Relaxed structures from a DFT study of an O vacancy near the interface of SiO2 on GaN(1-100)

They can include metastable forms and reference structures, such as a clean host or a free molecule. Learned potentials proposed many of the starting structures, and made any amorphous part.

A periodic cell (Ga160H8N160O139Si70, charge +1, net moment 1 μB), relaxed in HSE06:
537
Lattice="12.7344 10.3688 0 -12.7344 10.3688 0 -0.7418 0.9081 25.2844" pbc="T T T"
N -1.824 4.802 0.329
N -1.843 15.104 0.404
Ga -1.823 2.748 0.562
N 4.577 4.854 0.64
N -1.878 9.909 0.594
N 10.851 9.927 0.637
N 1.465 10.025 0.615
N -11.274 10.055 0.605
Ga -1.831 13.126 0.571
N 4.563 15.211 0.625
Ga 1.383 18.431 0.61
Ga 1.417 2.808 0.684
N -5.029 4.626 0.674
N 1.41 4.762 0.676
Ga -5.029 8.038 0.673
Ga -1.821 7.993 0.69
Ga 7.735 8.041 0.707
Ga 1.424 8.053 0.666
Ga 1.399 13.163 0.657
N -5.023 14.997 0.696
N 1.388 15.12 0.657
Ga -1.807 18.344 0.686
Ga -8.2 8.064 0.795
Ga 4.559 8.072 0.831
N -8.116 10.021 0.819
N 4.613 10.025 0.832
Ga -8.137 13.263 0.806
Ga 4.582 13.253 0.799
N -5.04 10.001 0.885
N 7.694 10.015 0.908
Ga -5.005 13.086 0.93
Ga 7.721 13.079 0.938
Ga -0.216 0.263 1.495
Ga -3.413 5.379 1.519
Ga -0.229 5.429 1.469
N -0.22 7.383 1.542
Ga -0.208 10.631 1.489
Ga -3.399 15.755 1.543
Ga -0.254 15.81 1.468
N -0.229 2.225 1.558
Ga -6.581 5.435 1.643
Ga 2.982 5.484 1.615
N -3.394 7.328 1.576
N -0.231 12.572 1.556
Ga 2.955 15.855 1.593
N -3.399 17.705 1.637
N -0.187 17.764 1.6
Ga 6.175 5.44 1.66
N -6.582 7.379 1.673
N 2.93 7.425 1.708
N 6.163 7.384 1.702
Ga -3.395 10.607 1.701
Ga 9.348 10.61 1.715
Ga -9.748 10.661 1.692
Ga 2.986 10.664 1.7
N -3.326 12.543 1.706
N -9.749 12.614 1.685
N 2.967 12.611 1.675
N 9.412 12.568 1.7
N 2.912 17.799 1.671
Ga -6.593 10.649 1.829
Ga 6.141 10.651 1.84
N -6.616 12.586 1.828
N 6.105 12.591 1.829
N -0.231 4.802 3.333
N -0.231 15.167 3.344
Ga -0.222 2.834 3.412
N -3.383 4.795 3.385
N 2.976 4.816 3.446
Ga -0.213 8.018 3.422
N -0.211 9.978 3.356
Ga -0.226 13.206 3.407
N -3.384 15.156 3.413
N 2.966 15.188 3.43
Ga -0.201 18.391 3.433
N -0.206 20.36 3.369
Ga -3.361 2.838 3.51
Ga 2.972 2.859 3.509
Ga -9.795 8.033 3.502
Ga -6.582 8.009 3.516
Ga -3.389 7.986 3.455
Ga 2.95 8.036 3.528
Ga 6.162 8.011 3.539
Ga 9.349 7.989 3.475
N -3.379 9.94 3.496
N -9.766 9.992 3.497
N 2.965 9.992 3.504
N 9.353 9.952 3.516
Ga -3.36 13.204 3.512
Ga 2.959 13.232 3.5
N -6.577 15.18 3.497
N 6.15 15.182 3.482
N -6.583 9.958 3.598
N 6.146 9.963 3.611
Ga -6.58 13.23 3.607
Ga 6.143 13.232 3.606
Ga -1.791 5.428 4.337
Ga 1.356 5.434 4.343
Ga -1.788 15.8 4.347
Ga 1.349 15.806 4.342
N -1.773 2.197 4.4
N 1.356 2.216 4.374
Ga -4.969 5.43 4.378
Ga 4.555 5.448 4.412
N -8.194 7.395 4.418
N -4.969 7.375 4.398
N -1.785 7.379 4.369
N 1.343 7.388 4.401
N 4.544 7.394 4.437
N 7.766 7.377 4.428
Ga -11.379 10.626 4.372
Ga -4.962 10.606 4.444
Ga -1.773 10.604 4.373
Ga 1.35 10.627 4.372
Ga 10.964 10.604 4.381
N -4.952 12.564 4.441
N -1.772 12.558 4.402
N 1.349 12.581 4.374
N 7.777 12.571 4.433
Ga -4.961 15.8 4.396
Ga 4.542 15.818 4.399
N -1.777 17.751 4.391
N 1.356 17.759 4.415
Ga -8.191 10.622 4.457
Ga 4.539 10.627 4.465
Ga 7.771 10.608 4.453
N -8.191 12.577 4.456
N 4.531 12.582 4.453
Ga -1.789 2.834 6.233
Ga 1.369 2.838 6.221
N -4.968 4.792 6.215
N -1.794 4.793 6.184
N 1.367 4.796 6.189
N 4.565 4.798 6.242
Ga -4.973 8.014 6.248
Ga -1.779 8.014 6.227
N -11.362 9.979 6.21
N -1.781 9.968 6.21
N 1.366 9.977 6.207
N 10.955 9.97 6.219
Ga -1.79 13.204 6.237
Ga 1.36 13.209 6.22
N -4.966 15.159 6.234
N -1.794 15.16 6.198
N 1.362 15.165 6.191
N 4.557 15.17 6.234
Ga -1.776 18.382 6.239
Ga -8.187 8.021 6.265
Ga 1.368 8.021 6.25
Ga 4.55 8.022 6.279
Ga 7.762 8.015 6.268
N -8.184 9.971 6.27
N -4.968 9.966 6.263
N 4.546 9.973 6.276
N 7.762 9.969 6.272
Ga -8.175 13.213 6.277
Ga -4.96 13.204 6.272
Ga 4.548 13.215 6.274
Ga 7.769 13.205 6.265
Ga 1.373 18.391 6.255
Ga -3.374 5.423 7.144
Ga -0.214 5.428 7.145
Ga 2.957 5.433 7.143
N -3.367 7.376 7.143
N -9.778 12.567 7.147
N 2.946 12.567 7.147
Ga 2.949 15.803 7.141
Ga 6.166 15.798 7.143
N -0.211 2.196 7.152
N -6.581 7.38 7.155
N -0.202 7.381 7.194
N 2.95 7.387 7.199
N 6.152 7.38 7.173
Ga -9.781 10.611 7.164
Ga -6.577 10.608 7.159
Ga -3.366 10.608 7.154
Ga -0.206 10.608 7.158
Ga 2.946 10.611 7.165
Ga 6.153 10.61 7.164
Ga 9.367 10.607 7.157
N -6.564 12.566 7.163
N -3.37 12.564 7.184
N -0.215 12.563 7.16
N 6.163 12.569 7.154
N 9.361 12.565 7.172
Ga -6.564 15.797 7.157
Ga -3.372 15.791 7.161
Ga -0.216 15.797 7.155
N -3.365 17.744 7.16
N -0.196 17.75 7.205
N 2.956 17.756 7.2
Ga -0.202 20.975 7.159
Ga -0.213 2.833 8.983
N -3.373 4.783 8.983
N -0.213 4.791 8.986
N 2.965 4.792 8.973
Ga -6.586 8.014 9
Ga -3.358 8.014 8.979
Ga 6.146 8.013 9.014
N -9.771 9.968 8.99
N -6.58 9.964 8.978
N -3.371 9.971 8.983
N -0.2 9.963 8.987
N 2.956 9.968 8.99
N 6.148 9.964 8.983
N 9.359 9.97 8.986
Ga -9.761 13.202 8.976
Ga -6.559 13.206 8.998
Ga -3.381 13.201 9.031
Ga -0.221 13.202 8.992
Ga 2.956 13.203 8.975
Ga 6.167 13.207 8.987
Ga 9.351 13.2 9.015
N -6.558 15.159 8.992
N -3.373 15.151 9.002
N -0.219 15.16 8.999
N 2.951 15.162 8.973
N 6.173 15.161 8.98
Ga -3.358 18.381 8.994
N -0.197 20.331 8.988
Ga -0.176 8.014 9.054
Ga 2.96 8.021 9.062
Ga -0.176 18.381 9.063
Ga 2.96 18.391 9.06
N -4.963 7.356 9.848
N -1.792 2.197 9.935
N 1.381 2.174 9.864
Ga -4.96 5.403 9.921
Ga -1.799 5.407 9.945
Ga 1.38 5.448 9.909
Ga 4.568 5.432 9.886
N -1.778 7.362 9.941
N 7.769 7.356 9.863
Ga -11.348 10.576 9.938
Ga -8.174 10.59 9.908
Ga -4.987 10.619 9.872
Ga -1.781 10.606 9.913
Ga 1.382 10.577 9.943
Ga 4.552 10.589 9.909
Ga 7.743 10.619 9.872
Ga 10.953 10.605 9.907
N 1.368 12.545 9.88
N -8.155 12.551 9.877
N 4.566 12.551 9.861
N 7.746 12.576 9.937
Ga -4.962 15.77 9.939
Ga 1.37 15.817 9.923
Ga 4.561 15.807 9.869
N -8.177 7.388 9.974
N 4.553 7.385 9.986
N -4.984 12.575 9.955
N -1.792 12.568 9.96
Ga -1.802 15.775 9.969
N -1.777 17.73 9.956
N 1.404 7.394 10.076
N 1.406 17.763 10.083
Ga 1.4 2.858 11.647
Ga -4.951 8.026 11.637
Ga 7.776 8.029 11.65
N 1.379 4.82 11.716
N 4.579 4.79 11.689
N -1.774 9.945 11.725
N 10.956 9.949 11.719
N -8.189 9.952 11.725
N -4.999 9.969 11.667
N 4.534 9.952 11.727
N 7.727 9.975 11.67
Ga -8.154 13.201 11.687
Ga 1.373 13.23 11.667
Ga 4.553 13.213 11.66
N 1.358 15.195 11.737
N 4.564 15.17 11.67
Ga -1.78 2.84 11.776
N -4.94 4.771 11.776
N -1.821 4.788 11.797
Ga -8.15 8.019 11.844
Ga -1.769 7.997 11.764
N -11.34 9.927 11.761
N 1.395 9.925 11.764
Ga -5.005 13.193 11.821
Ga -1.779 13.207 11.81
Ga 7.723 13.198 11.798
N -4.946 15.135 11.791
N -1.828 15.157 11.829
Ga -1.772 18.368 11.778
Ga 4.581 8.015 11.857
Ga 1.42 8.004 12.016
Ga 1.417 18.376 12.022
N -9.76 12.58 12.532
N 2.957 12.597 12.533
N -0.147 2.144 12.614
N -6.473 7.326 12.599
N 6.258 7.323 12.617
N -3.404 7.411 12.639
Ga -3.399 10.57 12.591
Ga 9.333 10.578 12.587
N 9.345 12.511 12.628
Ga 6.156 15.741 12.635
Ga -0.201 5.356 12.736
Ga 2.997 5.393 12.662
Ga -6.585 10.531 12.663
Ga -0.193 10.53 12.706
Ga 6.138 10.542 12.659
Ga -9.761 10.601 12.72
Ga 2.969 10.612 12.726
N -3.386 12.503 12.657
N -0.156 12.499 12.672
N 6.098 12.507 12.7
Ga -6.575 15.729 12.674
Ga 2.993 15.785 12.654
N -3.411 17.787 12.651
Ga -0.196 20.913 12.688
Ga -3.39 5.431 12.799
N -6.612 12.489 12.75
Ga -0.213 15.721 12.784
Ga -3.409 15.806 12.819
N -0.236 7.307 12.887
N -0.237 17.683 12.911
N 3.108 7.348 13.117
N 3.113 17.741 13.108
H -3.377 12.77 13.642
H 9.368 12.784 13.61
Si 0.062 2.763 14.245
O -0.156 4.343 14.243
O 2.927 4.425 14.161
Si -6.347 7.951 14.246
Si -3.503 8.164 14.246
O -6.622 9.521 14.183
O 6.086 9.535 14.18
O -3.554 9.757 14.185
O 9.181 9.772 14.183
H -9.833 10.252 14.201
H 2.893 10.277 14.208
Si -9.803 13.21 14.178
Si 2.926 13.246 14.171
O -6.703 14.745 14.199
O 2.915 14.83 14.157
O 6.016 14.773 14.162
Si 6.378 7.969 14.258
O -0.21 9.579 14.265
Si 0.065 13.107 14.314
Si 5.78 13.206 14.304
O -0.229 14.678 14.286
Si -3.511 18.548 14.256
O -0.236 19.985 14.26
Si -6.923 13.176 14.37
Si -0.573 8.043 14.497
Si -0.584 18.447 14.508
O -3.321 5.018 14.578
O -3.471 15.442 14.605
O 1.53 2.294 14.785
O -8.42 12.699 14.837
O 1.556 12.705 14.834
O 4.304 12.73 14.814
O -7.509 7.063 14.933
Si 3.643 7.449 14.9
O -4.892 7.589 14.88
O 7.832 7.626 14.9
O -2.116 7.727 14.925
Si 3.654 17.854 14.895
O -2.124 18.111 14.936
O -1.083 1.959 15.049
O 5.225 7.073 14.95
O -0.924 12.199 15.199
O 6.702 12.513 15.396
O -5.991 12.515 15.498
O 0.183 7.329 15.723
O -8.995 8.91 15.711
O 3.671 8.884 15.695
O 0.178 17.768 15.747
O 2.896 6.402 15.874
O 2.858 16.83 15.852
Si -3.423 4.724 16.152
Si -3.502 15.025 16.153
O -2.635 13.678 16.316
O 7.871 14.494 16.541
Si -1.384 2.336 16.585
O -2.366 3.585 16.599
Si -1.521 12.596 16.637
O -4.945 14.539 16.692
Si 7.246 13.051 16.812
Si -5.545 13.072 16.954
O 8.221 11.832 17.133
O -3.211 5.925 17.216
O 0.012 2.756 17.261
Si 0.114 7.528 17.34
Si 3.875 9.146 17.295
Si -8.806 9.154 17.32
O -3.009 16.097 17.256
O -2.135 11.296 17.38
O 10.763 11.433 17.382
Si 0.104 17.978 17.362
Si 2.799 6.38 17.502
O 0.425 9.098 17.547
O -4.655 11.863 17.537
Si 2.78 16.79 17.481
O -0.396 13.269 17.565
O 0.432 19.546 17.571
O -9.901 10.297 17.668
O 2.783 10.289 17.655
O 1.245 6.529 17.921
O 1.238 16.969 17.931
O -9.103 7.702 17.987
O 3.589 7.706 17.993
O 5.264 9.606 18.011
O 6.238 13.272 18.038
O -1.248 7.242 18.134
O -7.425 9.602 18.071
O -6.671 13.327 18.067
O -1.268 17.703 18.143
O 3.436 5.087 18.231
Si 9.352 11.445 18.169
O 3.395 15.463 18.159
Si 1.409 9.983 18.449
Si -3.376 11.482 18.407
Si -11.271 10.007 18.479
Si -2.647 6.581 18.568
Si -2.605 16.914 18.58
Si 0.412 2.52 18.803
O 9.041 10.023 18.779
O 0.696 11.319 18.934
Si 0.333 12.88 18.946
O -11.911 11.357 19.038
O 1.629 13.778 19.022
O -3.82 17.882 19.028
O 1.603 3.499 19.125
O -3.746 7.643 19.096
O -3.572 10.191 19.322
O 9.389 12.604 19.3
Si 3.054 14.388 19.328
Si 3.059 4.028 19.412
O -3.05 12.72 19.393
O 4.127 13.198 19.419
Si 5.704 12.911 19.508
Si 5.611 9.829 19.603
Si -7.068 12.938 19.574
O -8.66 13.161 19.556
O 1.788 9.082 19.715
Si -7.098 9.854 19.665
O 1.846 19.411 19.691
O -0.809 2.93 19.756
Si 8.551 8.884 19.789
O 5.996 11.374 19.849
O -2.372 5.623 19.872
O -6.714 11.405 19.902
O -2.291 16.062 19.941
Si -4.161 8.879 20.029
O 6.94 8.979 20.022
O -5.778 9 20.14
O -0.589 13.177 20.233
Si -2.17 2.384 20.399
O 4.297 9.533 20.535
O -8.414 9.55 20.578
Si -2.1 12.836 20.716
O -6.321 13.836 20.713
O 6.391 13.77 20.709
Si 2.889 8.764 20.828
O 3.012 15.055 20.794
O 3.038 4.687 20.877
O 3.262 7.218 20.867
Si -9.829 8.788 20.859
O 10.857 11.273 20.935
O 3.274 17.607 20.932
O -4.63 5.35 21.114
O -4.614 15.837 21.129
Si -3.035 5.071 21.24
O 5.418 5.822 21.242
O 9.429 9.058 21.162
O 5.399 16.136 21.207
Si -3.01 15.61 21.324
O -2.696 3.505 21.437
Si 3.824 5.899 21.545
O -3.404 8.711 21.5
Si 6.642 15.142 21.51
Si -6.055 15.21 21.524
Si 3.803 16.236 21.521
O -2.706 14.051 21.578
O -0.689 19.368 21.781
Si -2.046 20.271 21.769
O -0.744 8.684 22.031
O 2.033 9.057 22.169
O -10.691 9.167 22.16
O -2.43 5.776 22.625
Si -2.234 9.003 22.569
O -2.408 16.308 22.686
Si 0.562 19.672 22.799
Si 0.596 9.171 22.875
O 3.436 5.85 23.126
O -12.441 10.887 23.132
O 6.692 15.046 23.136
O -6 15.085 23.15
O 3.436 16.149 23.109
O -2.243 10.484 23.178
O 0.292 10.75 23.166
O 10.488 10.44 23.275
O -4.532 11.049 23.811
O 8.196 11.07 23.831
O 2.617 11.242 23.838
O -10.115 11.286 23.845
O -4.505 6.615 23.915
O -7.314 11.096 23.881
O 5.414 11.085 23.895
Si -2.919 6.431 24.012
O -2.447 8.052 24.018
O -4.48 17.036 23.979
O -7.138 6.809 24.1
O 5.616 6.828 24.129
Si -2.873 16.913 24.114
Si -5.876 5.845 24.227
Si -3 11.435 24.237
Si -5.837 16.251 24.249
O 0.534 18.814 24.162
O -2.654 2.621 24.34
O 0.561 8.337 24.255
Si 9.734 11.421 24.269
Si 1.08 11.613 24.259
Si -11.647 11.675 24.263
O -2.635 12.982 24.339
O 0.778 2.868 24.367
Si 4.03 6.649 24.383
H -5.718 8.733 24.445
O 0.744 13.169 24.355
Si 4.006 16.987 24.356
O -2.31 18.361 24.404
O -9.272 8.1 24.517
H 7.007 8.761 24.476
Si -5.883 11.561 24.532
Si 6.844 11.558 24.548
Si -8.712 11.689 24.498
Si 4.012 11.673 24.502
O -8.655 13.281 24.549
O 4.038 13.265 24.542
O 3.48 8.129 24.55
O -5.767 13.129 24.649
O 6.924 13.132 24.658
H 0.716 6.02 25.001
H 0.677 16.38 24.982
